Relaxed crystal structures

Rb2Cu2TiS4 (P42/mcm), relaxed in HSE06:
{"group": "P4_2/mcm", "cell": {"a": 5.651, "c": 13.325}, "sites": [["Rb", "4i", 0.2611, 0.2611, 0], ["Cu", "4e", 0, 0.5, 0.25], ["Ti", "2b", 0, 0, 0.25], ["S", "8o", 0.2336, 0.2336, 0.3459]]}

RbCuS (P63/mmc), relaxed in HSE06:
{"group": "P6_3/mmc", "cell": {"a": 4.033, "c": 10.125}, "sites": [["Rb", "2a", 0, 0, 0], ["Cu", "2c", "1/3", "2/3", 0.25], ["S", "2d", "1/3", "2/3", 0.75]]}

Rb3CuTiS4 (C2221), relaxed in HSE06:
{"group": "C222_1", "cell": {"a": 5.834, "b": 25.125, "c": 7.535}, "sites": [["Rb", "4a", 0.2671, 0, 0], ["Rb", "8c", 0.2628, 0.1917, 0.6119], ["Ti", "4b", 0, 0.1243, 0.25], ["Cu", "4b", 0, 0.6235, 0.25], ["S", "8c", 0.2338, 0.0739, 0.4155], ["S", "8c", 0.235, 0.1761, 0.0775]]}

CuTi3S6 (R-3), relaxed in HSE06:
{"group": "R-3", "cell": {"a": 5.881, "c": 17.84}, "sites": [["Cu", "3b", 0, 0, 0.5], ["Ti", "3a", 0, 0, 0], ["Ti", "6c", 0, 0, 0.3323], ["S", "18f", 0.3324, 0.0001, 0.08]]}

Cu4Ti11S24 (R-3), relaxed in HSE06:
{"group": "R-3", "cell": {"a": 11.888, "c": 17.872}, "sites": [["Cu", "3a", 0, 0, 0], ["Cu", "9d", 0.5, 0, 0.5], ["Ti", "9e", 0.5, 0, 0], ["Ti", "6c", 0, 0, 0.3317], ["Ti", "18f", 0.3264, 0.1691, -0.0035], ["S", "18f", 0.1763, 0.0045, 0.0804], ["S", "18f", 0.6667, -0.0018, 0.0788], ["S", "18f", 0.1662, 0.5025, 0.0769], ["S", "18f", 0.5004, 0.166, 0.0776]]}

Cu4Ti11S24 (P-1), no spin, relaxed in HSE06:
{"group": "P-1", "cell": {"a": 11.943, "b": 11.956, "c": 9.177, "alpha": 88.67, "beta": 50.45, "gamma": 120}, "sites": [["Cu", "2i", 0.8412, 0.9179, 0.2424], ["Cu", "1f", 0.5, 0, 0.5], ["Cu", "1h", 0.5, 0.5, 0.5], ["Ti", "1d", 0.5, 0, 0], ["Ti", "1c", 0, 0.5, 0], ["Ti", "1e", 0.5, 0.5, 0], ["Ti", "2i", 0.336, 0.6698, 0.9979], ["Ti", "2i", 0.3363, 0.1715, 0.9959], ["Ti", "2i", 0.8374, 0.1627, 0.9894], ["Ti", "2i", 0.8466, 0.6725, 0.9842], ["S", "2i", 0.029, 0.9207, 0.2379], ["S", "2i", 0.8283, 0.0957, 0.2524], ["S", "2i", 0.6608, 0.7309, 0.2403], ["S", "2i", 0.5128, 0.918, 0.2308], ["S", "2i", 0.85, 0.5894, 0.2265], ["S", "2i", 0.1811, 0.2531, 0.2288], ["S", "2i", 0.0154, 0.4254, 0.2278], ["S", "2i", 0.3459, 0.5841, 0.227], ["S", "2i", 0.1851, 0.7545, 0.227], ["S", "2i", 0.3517, 0.0878, 0.2249], ["S", "2i", 0.681, 0.2557, 0.2286], ["S", "2i", 0.5157, 0.4197, 0.2258]]}

Cu4Ti11S24 (R-3), relaxed in r2SCAN:
{"group": "R-3", "cell": {"a": 11.914, "c": 17.433}, "sites": [["Cu", "3a", 0, 0, 0], ["Cu", "9d", 0.5, 0, 0.5], ["Ti", "9e", 0.5, 0, 0], ["Ti", "6c", 0, 0, 0.3319], ["Ti", "18f", 0.3291, 0.1687, -0.0057], ["S", "18f", 0.173, 0.0053, 0.0812], ["S", "18f", 0.6668, -0.0002, 0.0814], ["S", "18f", 0.1662, 0.5026, 0.0802], ["S", "18f", 0.4995, 0.1662, 0.0801]]}
